Relaxed structures from a DFT study of an adlayer of Al(CH3) on Mo(110)

They can include metastable forms and reference structures, such as a clean host or a free molecule. Learned potentials proposed many of the starting structures, and made any amorphous part.

A slab (Al11C11H33Mo64), relaxed in rev-vdW-DF2 with the first 32 atoms held:
119
Lattice="10.9074 0 0 -3.6358 10.2836 0 0 0 25" pbc="T T F"
Mo 0 0 6
Mo 2.727 0 6
Mo 5.454 0 6
Mo 8.181 0 6
Mo -0.909 2.571 6
Mo 1.818 2.571 6
Mo 4.545 2.571 6
Mo 7.272 2.571 6
Mo -1.818 5.142 6
Mo 0.909 5.142 6
Mo 3.636 5.142 6
Mo 6.363 5.142 6
Mo -2.727 7.713 6
Mo 0 7.713 6
Mo 2.727 7.713 6
Mo 5.454 7.713 6
Mo 0.909 1.285 8.226
Mo 3.636 1.285 8.226
Mo 6.363 1.285 8.226
Mo 9.089 1.285 8.226
Mo 0 3.856 8.226
Mo 2.727 3.856 8.226
Mo 5.454 3.856 8.226
Mo 8.181 3.856 8.226
Mo -0.909 6.427 8.226
Mo 1.818 6.427 8.226
Mo 4.545 6.427 8.226
Mo 7.272 6.427 8.226
Mo -1.818 8.998 8.226
Mo 0.909 8.998 8.226
Mo 3.636 8.998 8.226
Mo 6.363 8.998 8.226
Mo 2.753 0.018 10.421
Mo 10.89 0.011 10.436
Mo -0.897 2.568 10.436
Mo 7.292 2.585 10.448
Mo 0.912 5.135 10.441
Mo 3.623 5.145 10.434
Mo 0.013 7.696 10.445
Mo 8.151 7.684 10.422
Mo 1.815 2.552 10.454
Mo 4.556 2.579 10.477
Mo 6.344 5.142 10.474
Mo -1.798 5.152 10.47
Mo 2.731 7.716 10.46
Mo 5.439 7.725 10.465
Mo 1.826 10.268 10.464
Mo 4.537 10.281 10.457
Mo -1.807 8.989 12.45
Mo 8.196 3.87 12.619
Mo 1.785 6.412 12.65
Mo 0.909 1.242 12.698
Mo 3.65 1.287 12.689
Mo 6.375 1.293 12.659
Mo 9.111 1.312 12.66
Mo 0.035 3.817 12.655
Mo 2.746 3.841 12.655
Mo 5.476 3.847 12.676
Mo -0.945 6.4 12.686
Mo 4.518 6.399 12.668
Mo 7.243 6.459 12.679
Mo 0.915 8.975 12.732
Mo 6.329 8.999 12.706
Mo 3.623 9 12.757
H 7.682 5.293 14.633
Al -0.959 9.991 14.588
Al 7.108 2.66 14.744
H -1.495 5.675 14.669
Al -2.818 8.229 14.66
Al 8.481 0.012 14.821
Al 5.376 0.279 14.835
Al -0.824 2.543 14.796
Al 2.15 2.478 14.806
Al 3.78 4.999 14.796
Al 0.813 5.2 14.776
C 8.399 6.151 14.759
Al 5.434 7.503 14.814
Al 2.441 7.7 14.835
H 8.327 6.344 15.848
C -1.914 9.006 16.419
C 7.018 3.414 16.579
C 0.111 5.645 16.599
H -0.045 6.732 16.621
H 6.043 3.903 16.686
H 7.79 4.18 16.726
C 5.993 7.215 16.726
H -0.989 9.563 16.693
C 5.298 0.54 16.82
C 2.226 2.081 16.764
C -0.731 2.583 16.789
C 3.794 4.741 16.775
H -0.856 5.157 16.77
H 6.374 6.191 16.848
C 2.355 7.758 16.828
C 5.027 10.207 16.803
H -1.724 8.033 16.904
H 1.562 1.256 17.039
H 5.149 1.608 17.029
H 3.246 1.804 17.046
H 4.151 3.732 17.012
H -2.709 9.534 16.968
H 6.093 10.082 17.037
H -0.005 3.317 17.139
H 6.749 7.909 17.116
H 1.365 8.126 17.132
H -0.412 1.611 17.173
H 2.78 4.811 17.185
H 6.235 0.243 17.302
H 8.326 0.843 17.295
H 9.216 2.819 17.254
H 4.422 5.457 17.311
H 2.494 6.773 17.281
H 3.089 8.435 17.271
H 4.505 9.364 17.259
H 0.857 10.268 17.323
H 7.109 2.672 17.385
H 1.937 2.935 17.386
H 0.764 5.392 17.445
H 5.122 7.324 17.387

A slab (Al11C11H33Mo64), relaxed in rev-vdW-DF2 with the first 32 atoms held:
119
Lattice="10.9074 0 0 -3.6358 10.2836 0 0 0 25" pbc="T T F"
Mo 0 0 6
Mo 2.727 0 6
Mo 5.454 0 6
Mo 8.181 0 6
Mo -0.909 2.571 6
Mo 1.818 2.571 6
Mo 4.545 2.571 6
Mo 7.272 2.571 6
Mo -1.818 5.142 6
Mo 0.909 5.142 6
Mo 3.636 5.142 6
Mo 6.363 5.142 6
Mo -2.727 7.713 6
Mo 0 7.713 6
Mo 2.727 7.713 6
Mo 5.454 7.713 6
Mo 0.909 1.285 8.226
Mo 3.636 1.285 8.226
Mo 6.363 1.285 8.226
Mo 9.089 1.285 8.226
Mo 0 3.856 8.226
Mo 2.727 3.856 8.226
Mo 5.454 3.856 8.226
Mo 8.181 3.856 8.226
Mo -0.909 6.427 8.226
Mo 1.818 6.427 8.226
Mo 4.545 6.427 8.226
Mo 7.272 6.427 8.226
Mo -1.818 8.998 8.226
Mo 0.909 8.998 8.226
Mo 3.636 8.998 8.226
Mo 6.363 8.998 8.226
Mo 8.172 0.008 10.447
Mo 7.266 2.571 10.445
Mo 9.986 2.581 10.437
Mo -1.819 5.146 10.444
Mo 0.899 5.148 10.445
Mo 6.371 5.135 10.435
Mo 0.007 7.705 10.435
Mo 2.724 7.716 10.434
Mo -0.897 10.275 10.436
Mo 1.83 10.279 10.437
Mo 10.903 0.007 10.468
Mo 1.811 2.573 10.468
Mo 4.541 2.556 10.458
Mo 3.634 5.144 10.471
Mo -2.715 7.721 10.459
Mo 5.45 7.712 10.471
Mo 0.934 1.264 12.617
Mo 3.602 1.252 12.644
Mo 0.919 8.993 12.627
Mo 6.345 1.28 12.686
Mo 9.078 1.302 12.673
Mo 2.719 3.828 12.689
Mo -0.012 3.87 12.673
Mo 5.449 3.853 12.668
Mo 8.177 3.858 12.656
Mo -0.91 6.449 12.684
Mo 1.827 6.423 12.661
Mo 4.541 6.431 12.659
Mo 7.264 6.419 12.667
Mo -1.812 9.029 12.651
Mo 3.653 8.999 12.671
Mo 6.386 9.017 12.692
Al -0.558 2.337 14.759
Al 7.285 2.569 14.807
Al 4.264 2.81 14.768
Al 1.154 4.995 14.797
Al -1.806 5.127 14.801
Al 6.093 5.314 14.78
Al 2.952 7.555 14.785
Al -0.058 7.856 14.783
Al 7.81 7.884 14.776
Al 4.802 10.111 14.809
Al 1.728 10.262 14.789
H 0.334 0.655 16.423
C 0.301 1.754 16.441
H 1.334 2.121 16.415
C 3.831 2.709 16.691
C 5.711 5.539 16.706
C -0.394 8.143 16.714
C 7.535 8.071 16.72
C 5.192 0.055 16.76
C 7.359 2.652 16.794
C -1.689 4.987 16.783
C 1.295 4.976 16.776
H 5.319 6.546 16.845
C 3.114 7.418 16.751
H -0.896 9.114 16.812
C 4.928 10.171 16.791
H 3.239 1.813 16.907
H 6.46 8.005 16.884
H 4.138 0.06 17.034
H 3.218 3.573 16.955
H 3.47 6.424 17.015
H 9.099 0.776 17.129
H 8.391 2.74 17.139
H -1.198 4.052 17.07
H 4.95 4.831 17.054
H 2.343 5.017 17.074
H -1.061 7.406 17.149
H -3.02 9.034 17.113
H 5.615 0.966 17.169
H 6.8 3.505 17.182
H 0.852 4.082 17.223
H -1.091 5.784 17.218
H 0.819 5.856 17.219
H 3.818 8.145 17.161
H 5.468 9.31 17.186
H 6.969 1.752 17.26
H 4.71 2.706 17.344
H 8.238 4.998 17.257
H 7.989 7.267 17.306
H 2.154 7.543 17.257
H 0.509 8.175 17.324
H 2.032 9.489 17.252
H 3.938 10.179 17.253
H -0.151 2.067 17.393
H 6.58 5.457 17.364

A slab (Al11C11H33Mo64), relaxed in rev-vdW-DF2 with the first 32 atoms held:
119
Lattice="10.9074 0 0 -3.6358 10.2836 0 0 0 25" pbc="T T F"
Mo 0 0 6
Mo 2.727 0 6
Mo 5.454 0 6
Mo 8.181 0 6
Mo -0.909 2.571 6
Mo 1.818 2.571 6
Mo 4.545 2.571 6
Mo 7.272 2.571 6
Mo -1.818 5.142 6
Mo 0.909 5.142 6
Mo 3.636 5.142 6
Mo 6.363 5.142 6
Mo -2.727 7.713 6
Mo 0 7.713 6
Mo 2.727 7.713 6
Mo 5.454 7.713 6
Mo 0.909 1.285 8.226
Mo 3.636 1.285 8.226
Mo 6.363 1.285 8.226
Mo 9.089 1.285 8.226
Mo 0 3.856 8.226
Mo 2.727 3.856 8.226
Mo 5.454 3.856 8.226
Mo 8.181 3.856 8.226
Mo -0.909 6.427 8.226
Mo 1.818 6.427 8.226
Mo 4.545 6.427 8.226
Mo 7.272 6.427 8.226
Mo -1.818 8.998 8.226
Mo 0.909 8.998 8.226
Mo 3.636 8.998 8.226
Mo 6.363 8.998 8.226
Mo 5.462 0.008 10.445
Mo 7.281 2.562 10.437
Mo 9.993 2.58 10.426
Mo 3.624 5.127 10.433
Mo 6.376 5.133 10.441
Mo -1.811 5.15 10.445
Mo -0.014 7.719 10.438
Mo 2.713 7.722 10.442
Mo -0.9 10.281 10.426
Mo 0.003 0.006 10.47
Mo 1.815 2.566 10.468
Mo 4.566 2.574 10.461
Mo 0.904 5.164 10.461
Mo 5.455 7.714 10.464
Mo 8.173 7.699 10.472
Mo 4.535 10.273 10.472
Mo 4.492 6.351 12.536
Mo 8.188 3.868 12.628
Mo 0.915 9.008 12.63
Mo 0.914 1.293 12.65
Mo 3.636 1.284 12.655
Mo 6.384 1.286 12.707
Mo 9.113 1.298 12.652
Mo 0.005 3.863 12.661
Mo 2.746 3.887 12.67
Mo 5.478 3.872 12.655
Mo -0.916 6.448 12.709
Mo 7.234 6.4 12.711
Mo 1.826 6.467 12.652
Mo -1.821 9.018 12.655
Mo 3.627 8.959 12.719
Mo 6.348 8.973 12.748
Al 5.26 7.464 14.727
Al 8.492 0.005 14.81
Al 2.502 0.174 14.772
Al -0.66 2.43 14.778
Al 4.214 2.71 14.77
Al 7.226 2.742 14.79
Al 1.146 4.909 14.771
Al 9.005 5.126 14.797
Al 0.131 7.747 14.798
Al 8.069 7.988 14.812
Al 1.849 10.179 14.794
H 3.827 6.139 16.335
C 4.824 6.581 16.434
H 5.539 5.755 16.568
C 2.27 0.436 16.718
C -0.36 2.282 16.73
C 4.043 2.955 16.721
C 1.468 5.09 16.713
C 7.024 2.914 16.754
C 8.925 5.173 16.776
C 0.21 7.794 16.78
C 7.753 7.935 16.776
C 2.12 10.02 16.75
C 5.08 10.128 16.778
H 1.868 1.436 16.869
H 2.045 5.99 16.945
H 2.611 9.056 16.933
H 0.019 1.285 16.952
H 2.987 2.87 16.974
H 4.398 3.939 17.047
H 6.507 3.859 16.958
H 6.15 10.119 16.988
H 6.419 0.498 17.144
H 0.375 3.009 17.087
H 2.045 4.241 17.082
H 7.883 5.157 17.102
H 7.186 7.057 17.091
H 1.255 7.791 17.094
H 7.176 8.812 17.076
H 6.413 2.128 17.19
H -1.466 4.33 17.237
H -1.557 6.088 17.172
H -0.247 6.927 17.246
H -0.263 8.689 17.186
H 4.642 9.218 17.198
H -2.062 10.007 17.168
H 3.212 0.398 17.271
H 8.301 0.703 17.314
H 4.559 2.18 17.295
H 9.636 2.4 17.319
H 7.974 2.938 17.287
H 0.535 5.133 17.282
H 4.854 7.213 17.331
H -2.216 7.949 17.339
H 1.201 10.038 17.336

A slab (Al11C11H33Mo64), relaxed in rev-vdW-DF2 with the first 32 atoms held:
119
Lattice="10.9074 0 0 -3.6358 10.2836 0 0 0 25" pbc="T T F"
Mo 0 0 6
Mo 2.727 0 6
Mo 5.454 0 6
Mo 8.181 0 6
Mo -0.909 2.571 6
Mo 1.818 2.571 6
Mo 4.545 2.571 6
Mo 7.272 2.571 6
Mo -1.818 5.142 6
Mo 0.909 5.142 6
Mo 3.636 5.142 6
Mo 6.363 5.142 6
Mo -2.727 7.713 6
Mo 0 7.713 6
Mo 2.727 7.713 6
Mo 5.454 7.713 6
Mo 0.909 1.285 8.226
Mo 3.636 1.285 8.226
Mo 6.363 1.285 8.226
Mo 9.089 1.285 8.226
Mo 0 3.856 8.226
Mo 2.727 3.856 8.226
Mo 5.454 3.856 8.226
Mo 8.181 3.856 8.226
Mo -0.909 6.427 8.226
Mo 1.818 6.427 8.226
Mo 4.545 6.427 8.226
Mo 7.272 6.427 8.226
Mo -1.818 8.998 8.226
Mo 0.909 8.998 8.226
Mo 3.636 8.998 8.226
Mo 6.363 8.998 8.226
Mo 8.186 0.008 10.448
Mo 1.805 2.58 10.444
Mo 9.983 2.579 10.437
Mo -1.808 5.138 10.426
Mo 0.917 5.151 10.447
Mo 2.735 7.705 10.439
Mo 5.448 7.723 10.424
Mo -0.918 10.269 10.429
Mo 1.832 10.274 10.444
Mo -0.005 0.023 10.455
Mo 4.547 2.572 10.469
Mo 7.263 2.557 10.474
Mo 3.625 5.133 10.474
Mo 6.365 5.147 10.47
Mo 0.024 7.713 10.459
Mo 8.179 7.707 10.463
Mo 3.586 1.212 12.543
Mo 0.924 1.332 12.637
Mo 0.006 3.87 12.632
Mo 4.567 6.441 12.648
Mo 7.277 6.434 12.645
Mo -1.797 9.02 12.645
Mo 3.648 9.017 12.635
Mo 6.317 1.247 12.722
Mo 9.088 1.31 12.708
Mo 2.715 3.82 12.724
Mo 8.171 3.868 12.655
Mo -0.914 6.417 12.659
Mo 1.843 6.436 12.714
Mo 0.922 9.008 12.66
Mo 6.372 9.002 12.656
Mo 5.436 3.834 12.754
Al 4.313 2.333 14.743
Al -3.384 10.039 14.737
Al -0.784 2.616 14.801
Al 7.159 2.812 14.805
Al 0.915 5.059 14.799
Al 3.91 5.172 14.808
Al 8.829 5.317 14.774
Al 5.712 7.553 14.775
Al -0.367 7.85 14.777
Al 2.646 7.941 14.797
Al 4.54 10.241 14.81
H -1.602 10.18 16.458
C 0.955 0.012 16.553
H 3.999 0.647 16.628
C 3.812 1.729 16.553
H 2.737 1.899 16.694
C 8.496 5.532 16.711
C 5.987 7.438 16.731
C -0.601 8.027 16.736
C -0.733 2.668 16.787
C 6.823 2.657 16.763
C 1.141 5.019 16.77
C 4.129 5.01 16.776
C 2.422 8.194 16.753
C 4.81 10.236 16.784
H 0.771 1.014 16.935
H 8.186 6.56 16.884
H 2.211 9.258 16.941
H 6.37 1.692 17.013
H 1.648 4.086 17.042
H 5.196 4.897 16.984
H 6.252 6.422 17.013
H -1.668 8.107 16.953
H 6.802 8.098 17.048
H 5.861 10.066 17.035
H 0.301 2.782 17.121
H 6.126 3.435 17.088
H 7.697 4.874 17.064
H 1.766 5.836 17.128
H -0.109 8.917 17.146
H 8.149 0.901 17.222
H 9.781 1.756 17.231
H 9.612 3.513 17.186
H 3.608 4.15 17.203
H 1.594 7.622 17.162
H 7.743 2.772 17.346
H 0.196 5.045 17.316
H -1.532 5.366 17.338
H 3.793 5.906 17.307
H -0.226 7.147 17.267
H 5.103 7.715 17.307
H 3.313 7.913 17.321
H 4.23 9.467 17.285
H -3.036 9.587 17.311
H 4.351 2.224 17.366

A slab (Al12C12H36Mo64), relaxed in rev-vdW-DF2 with the first 32 atoms held:
124
Lattice="10.9074 0 0 -3.6358 10.2836 0 0 0 25" pbc="T T F"
Mo 0 0 6
Mo 2.727 0 6
Mo 5.454 0 6
Mo 8.181 0 6
Mo -0.909 2.571 6
Mo 1.818 2.571 6
Mo 4.545 2.571 6
Mo 7.272 2.571 6
Mo -1.818 5.142 6
Mo 0.909 5.142 6
Mo 3.636 5.142 6
Mo 6.363 5.142 6
Mo -2.727 7.713 6
Mo 0 7.713 6
Mo 2.727 7.713 6
Mo 5.454 7.713 6
Mo 0.909 1.285 8.226
Mo 3.636 1.285 8.226
Mo 6.363 1.285 8.226
Mo 9.089 1.285 8.226
Mo 0 3.856 8.226
Mo 2.727 3.856 8.226
Mo 5.454 3.856 8.226
Mo 8.181 3.856 8.226
Mo -0.909 6.427 8.226
Mo 1.818 6.427 8.226
Mo 4.545 6.427 8.226
Mo 7.272 6.427 8.226
Mo -1.818 8.998 8.226
Mo 0.909 8.998 8.226
Mo 3.636 8.998 8.226
Mo 6.363 8.998 8.226
Mo 5.455 -0.001 10.443
Mo 8.17 0.007 10.439
Mo 4.553 2.565 10.439
Mo 7.271 2.571 10.443
Mo 9.99 2.577 10.44
Mo -1.817 5.141 10.443
Mo 0.899 5.148 10.439
Mo 6.371 5.135 10.438
Mo -2.719 7.707 10.439
Mo -0.001 7.713 10.443
Mo 2.718 7.719 10.44
Mo -0.9 10.277 10.438
Mo 0 0.002 10.472
Mo 1.818 2.573 10.472
Mo 3.636 5.144 10.472
Mo 5.454 7.715 10.472
Mo 0.907 1.284 12.669
Mo 3.633 1.283 12.665
Mo 6.36 1.287 12.658
Mo 9.088 1.284 12.67
Mo 0.006 3.86 12.676
Mo 2.724 3.857 12.668
Mo 5.454 3.864 12.672
Mo 8.181 3.855 12.657
Mo -0.912 6.429 12.658
Mo 1.816 6.425 12.67
Mo 4.543 6.426 12.669
Mo 7.269 6.425 12.665
Mo -1.817 9.006 12.671
Mo 0.91 8.996 12.657
Mo 3.642 9.002 12.676
Mo 6.359 8.998 12.668
Al 2.452 0.203 14.805
Al -0.651 2.371 14.774
Al 7.249 2.582 14.792
Al 4.27 2.744 14.764
Al 1.187 4.955 14.813
Al -1.807 5.127 14.791
Al 6.087 5.346 14.805
Al 2.986 7.512 14.774
Al -0.022 7.723 14.792
Al 7.907 7.886 14.763
Al 4.822 10.098 14.813
Al 1.829 10.268 14.791
C -0.281 2.235 16.701
C 3.979 3.09 16.675
C 3.355 7.376 16.702
C 7.614 8.232 16.675
C 2.358 0.468 16.768
H 0.716 2.649 16.836
C 7.19 2.624 16.776
H 4.02 4.174 16.764
C 1.423 4.981 16.784
C -1.791 5.118 16.775
C 5.994 5.61 16.768
C -0.082 7.766 16.776
H 4.352 7.791 16.837
H -3.252 9.316 16.764
C 5.059 10.123 16.784
C 1.845 10.26 16.775
H -0.258 1.201 17.043
H 1.815 1.387 16.96
H 2.993 2.767 17.004
H 2.459 4.764 17.024
H 3.378 6.343 17.044
H 5.45 6.529 16.961
H 6.628 7.91 17.003
H 6.095 9.907 17.024
H 5.094 0.923 17.149
H 6.723 3.538 17.134
H 8.73 6.065 17.149
H -0.55 8.68 17.134
H 3.346 0.589 17.204
H 8.473 0.821 17.194
H 6.645 1.782 17.187
H 8.2 2.582 17.18
H 8.494 4.333 17.187
H -0.783 4.99 17.162
H 6.982 5.731 17.205
H 1.202 5.963 17.194
H -0.627 6.924 17.187
H 0.927 7.724 17.181
H 1.222 9.475 17.187
H 2.853 10.132 17.161
H 0.825 4.258 17.336
H 5.483 4.829 17.33
H 4.462 9.399 17.335
H -1.789 9.972 17.329
H 4.725 2.682 17.362
H -0.95 2.801 17.354
H -2.548 7.824 17.363
H 2.685 7.942 17.354

A slab (Al12C12H36Mo64), relaxed in rev-vdW-DF2 with the first 32 atoms held:
124
Lattice="10.9074 0 0 -3.6358 10.2836 0 0 0 25" pbc="T T F"
Mo 0 0 6
Mo 2.727 0 6
Mo 5.454 0 6
Mo 8.181 0 6
Mo -0.909 2.571 6
Mo 1.818 2.571 6
Mo 4.545 2.571 6
Mo 7.272 2.571 6
Mo -1.818 5.142 6
Mo 0.909 5.142 6
Mo 3.636 5.142 6
Mo 6.363 5.142 6
Mo -2.727 7.713 6
Mo 0 7.713 6
Mo 2.727 7.713 6
Mo 5.454 7.713 6
Mo 0.909 1.285 8.226
Mo 3.636 1.285 8.226
Mo 6.363 1.285 8.226
Mo 9.089 1.285 8.226
Mo 0 3.856 8.226
Mo 2.727 3.856 8.226
Mo 5.454 3.856 8.226
Mo 8.181 3.856 8.226
Mo -0.909 6.427 8.226
Mo 1.818 6.427 8.226
Mo 4.545 6.427 8.226
Mo 7.272 6.427 8.226
Mo -1.818 8.998 8.226
Mo 0.909 8.998 8.226
Mo 3.636 8.998 8.226
Mo 6.363 8.998 8.226
Mo 8.172 0.007 10.437
Mo 4.553 2.565 10.436
Mo 7.272 2.571 10.44
Mo 9.99 2.578 10.439
Mo -1.816 5.142 10.447
Mo 0.897 5.149 10.442
Mo 6.373 5.137 10.437
Mo -2.716 7.706 10.442
Mo -0.002 7.712 10.447
Mo 2.718 7.718 10.439
Mo -0.9 10.275 10.437
Mo 1.82 10.282 10.44
Mo 1.819 2.574 10.47
Mo 3.634 5.142 10.473
Mo 5.454 7.712 10.472
Mo 7.271 10.283 10.469
Mo 0.91 1.286 12.662
Mo 3.635 1.282 12.657
Mo 6.362 1.286 12.654
Mo 9.089 1.284 12.668
Mo 0.004 3.855 12.683
Mo 2.723 3.859 12.667
Mo 5.457 3.861 12.657
Mo 8.183 3.856 12.656
Mo -0.911 6.429 12.672
Mo 1.817 6.423 12.674
Mo 4.546 6.426 12.672
Mo 7.268 6.426 12.676
Mo -1.82 9.004 12.683
Mo 0.91 8.997 12.658
Mo 3.637 8.997 12.666
Mo 6.366 8.996 12.665
Al 4.313 2.744 14.742
Al 2.419 0.241 14.798
Al -0.594 2.336 14.788
Al 7.299 2.559 14.789
Al 1.15 4.981 14.817
Al 9.094 5.125 14.799
Al 6.09 5.322 14.802
Al 2.985 7.524 14.777
Al -0.031 7.749 14.801
Al 7.912 7.896 14.794
Al 4.824 10.073 14.78
Al 1.824 10.276 14.795
H 2.697 3.001 16.588
C 3.782 3.094 16.594
C -0.378 2.031 16.728
C 3.299 7.357 16.715
H 6.327 9.727 16.731
C 5.249 9.87 16.692
C 5.584 0.022 16.779
C 2.332 0.541 16.755
C 7.161 2.523 16.769
C 1.225 4.988 16.803
C 9.108 4.984 16.778
C 5.853 5.389 16.769
C -0.08 7.904 16.78
C 7.704 7.929 16.76
H -0.068 0.999 16.877
H 4.018 4.121 16.855
H 4.38 7.397 16.853
H 1.904 1.518 16.951
H 4.821 5.654 16.988
H 6.644 7.857 16.997
H 6.118 2.634 17.062
H 9.446 3.992 17.07
H 2.956 6.403 17.111
H -0.425 8.89 17.076
H 2.981 10.164 17.097
H 3.326 0.534 17.202
H 5.25 0.978 17.179
H 7.495 1.572 17.171
H 0.397 2.658 17.167
H 7.73 3.313 17.248
H 6.042 4.428 17.241
H 2.221 4.738 17.163
H 8.113 5.141 17.193
H -1.115 5.682 17.249
H 0.968 5.967 17.198
H 8.22 7.099 17.244
H -0.762 7.199 17.244
H 0.912 7.748 17.208
H -2.836 8.846 17.217
H 4.787 9.01 17.168
H 1.349 9.527 17.239
H 8.677 0.456 17.313
H 9.606 2.177 17.295
H 0.531 4.283 17.253
H 6.475 6.128 17.265
H 2.858 8.155 17.314
H -1.919 10.108 17.298
H 4.161 2.445 17.389

A slab (Al12C12H36Mo64), relaxed in rev-vdW-DF2 with the first 32 atoms held:
124
Lattice="10.9074 0 0 -3.6358 10.2836 0 0 0 25" pbc="T T F"
Mo 0 0 6
Mo 2.727 0 6
Mo 5.454 0 6
Mo 8.181 0 6
Mo -0.909 2.571 6
Mo 1.818 2.571 6
Mo 4.545 2.571 6
Mo 7.272 2.571 6
Mo -1.818 5.142 6
Mo 0.909 5.142 6
Mo 3.636 5.142 6
Mo 6.363 5.142 6
Mo -2.727 7.713 6
Mo 0 7.713 6
Mo 2.727 7.713 6
Mo 5.454 7.713 6
Mo 0.909 1.285 8.226
Mo 3.636 1.285 8.226
Mo 6.363 1.285 8.226
Mo 9.089 1.285 8.226
Mo 0 3.856 8.226
Mo 2.727 3.856 8.226
Mo 5.454 3.856 8.226
Mo 8.181 3.856 8.226
Mo -0.909 6.427 8.226
Mo 1.818 6.427 8.226
Mo 4.545 6.427 8.226
Mo 7.272 6.427 8.226
Mo -1.818 8.998 8.226
Mo 0.909 8.998 8.226
Mo 3.636 8.998 8.226
Mo 6.363 8.998 8.226
Mo 5.453 0.005 10.431
Mo 4.56 2.552 10.434
Mo 7.277 2.567 10.444
Mo 9.979 2.582 10.435
Mo 6.364 5.145 10.444
Mo 0.889 5.154 10.448
Mo 0.002 7.707 10.445
Mo -0.899 10.282 10.428
Mo 0.004 0.015 10.472
Mo 1.821 2.573 10.478
Mo 3.62 5.128 10.453
Mo 9.081 5.157 10.459
Mo -2.724 7.714 10.457
Mo 2.731 7.699 10.453
Mo 5.474 7.711 10.459
Mo 4.535 10.27 10.47
Mo 2.697 3.826 12.639
Mo 5.449 3.82 12.639
Mo 4.503 6.365 12.616
Mo 0.916 9.028 12.616
Mo 3.632 9.016 12.642
Mo 0.915 1.283 12.651
Mo 3.637 1.303 12.673
Mo 6.374 1.269 12.689
Mo 9.103 1.309 12.676
Mo -0.016 3.847 12.663
Mo 8.17 3.867 12.665
Mo -0.908 6.447 12.702
Mo 7.279 6.428 12.729
Mo 1.84 6.47 12.7
Mo -1.798 9.033 12.652
Mo 6.367 9.008 12.716
H 2.229 6.81 14.527
C 3.404 6.581 14.591
Al 5.426 7.572 14.638
Al 6.144 5.109 14.744
Al 2.492 0.228 14.786
Al -0.61 2.347 14.785
Al 7.331 2.531 14.809
Al 4.342 2.725 14.8
Al 1.016 4.793 14.778
Al 9.052 5.156 14.815
Al 0.106 7.771 14.769
Al -2.773 7.978 14.817
Al 1.843 10.203 14.782
Al 4.917 10.221 14.812
H 3.451 5.629 15.134
H 3.46 7.379 15.387
C 5.499 6.071 16.498
C -0.24 2.103 16.717
C 1.507 4.691 16.689
C 0.573 7.534 16.688
C 2.374 0.343 16.763
C 7.389 2.696 16.804
C 4.381 2.935 16.79
C 9.016 5.221 16.811
H 4.529 5.649 16.785
H 5.434 7.149 16.769
H 1.659 7.402 16.775
C 8.054 8.067 16.813
C 4.977 9.731 16.765
C 2.012 10.088 16.757
H 0.841 2.118 16.851
H 1.848 3.668 16.85
H 2.308 5.374 17.002
H 4.325 8.89 17.043
H 6.001 9.457 17.037
H 1.335 0.293 17.08
H 6.374 0.516 17.133
H 10.305 1.134 17.077
H 2.791 1.279 17.142
H 5.082 3.703 17.125
H 7.139 3.704 17.139
H 0.13 6.651 17.135
H 7.65 9.035 17.115
H 2.367 9.103 17.062
H 8.391 2.477 17.177
H 3.407 3.204 17.2
H 8 5.301 17.201
H 6.245 5.722 17.227
H -1.367 6.092 17.192
H -1.845 8.015 17.236
H 4.688 2.001 17.268
H 6.685 2.041 17.312
H -1.454 4.331 17.262
H 7.462 7.292 17.298
H 0.305 8.389 17.311
H -0.749 9.802 17.261
H 1.065 10.271 17.266
H 8.317 0.284 17.411
H -0.639 2.873 17.381
H 0.652 4.84 17.356
